Relaxed structures: Fr2BiF6

The outermost plane of F on both faces of a (10-11) film of Fr2BiF6 was replaced by Cl or Br. The film has 18 atoms in its cell. They relaxed, at the in-plane lattice that an earlier step gave it.

A (10-11) film of Fr2BiF6, about 8 Å thick (on the ordered crystal's own axes), relaxed in PBEsol:
18
Lattice="6.5782 0 0 -3.2891 7.6585 0 0 0 19.7278" pbc="T T F"
F 1.637 3.255 6.63
F 4.942 3.255 6.63
F 0 5.561 7.677
Fr 3.289 5.731 7.836
Bi 0 3.433 7.957
Fr 3.289 1.073 8.178
F 0 1.282 8.222
F 1.547 3.469 9.478
F 5.031 3.469 9.478
F -1.547 6.746 10.25
F 1.547 6.746 10.25
F 3.289 1.276 11.506
Fr 0 1.484 11.55
Bi 0 6.783 11.771
Fr 3.289 4.484 11.892
F 0 4.655 12.051
F -1.637 6.961 13.098
F 1.637 6.961 13.098

A (10-11) film of Fr2BiF6, about 8 Å thick (on the ordered crystal's own axes), with Cl for the outermost F, relaxed in PBEsol:
18
Lattice="6.5782 0 0 -3.2891 7.6585 0 0 0 19.4603" pbc="T T F"
Cl 1.889 3.188 5.809
Cl 4.689 3.188 5.809
Bi 0 3.393 7.554
F 0 5.552 7.57
Fr 3.289 5.852 7.829
F 0 1.247 8.076
Fr 3.289 0.918 8.23
F 1.531 3.468 9.074
F 5.047 3.468 9.074
F -1.531 6.748 10.387
F 1.531 6.748 10.387
Fr 0 1.64 11.231
F 3.289 1.31 11.384
Fr 3.289 4.363 11.632
F 0 4.664 11.89
Bi 0 6.822 11.907
Cl -1.889 7.028 13.652
Cl 1.889 7.028 13.652

A (10-11) film of Fr2BiF6, about 8 Å thick (on the ordered crystal's own axes), with Br for the outermost F, relaxed in PBEsol:
18
Lattice="6.5782 0 0 -3.2891 7.6585 0 0 0 19.4603" pbc="T T F"
Br 1.858 3.138 5.279
Br 4.72 3.138 5.279
F 0 5.664 7.635
Bi 0 3.468 7.658
Fr 3.289 5.941 7.834
Fr 3.289 0.966 8.205
F 0 1.271 8.177
F 1.638 3.518 9.064
F 4.941 3.518 9.064
F -1.638 6.698 10.396
F 1.638 6.698 10.396
F 3.289 1.287 11.283
Fr 0 1.591 11.255
Fr 3.289 4.275 11.627
F 0 4.552 11.825
Bi 0 6.748 11.802
Br -1.858 7.078 14.181
Br 1.858 7.078 14.181
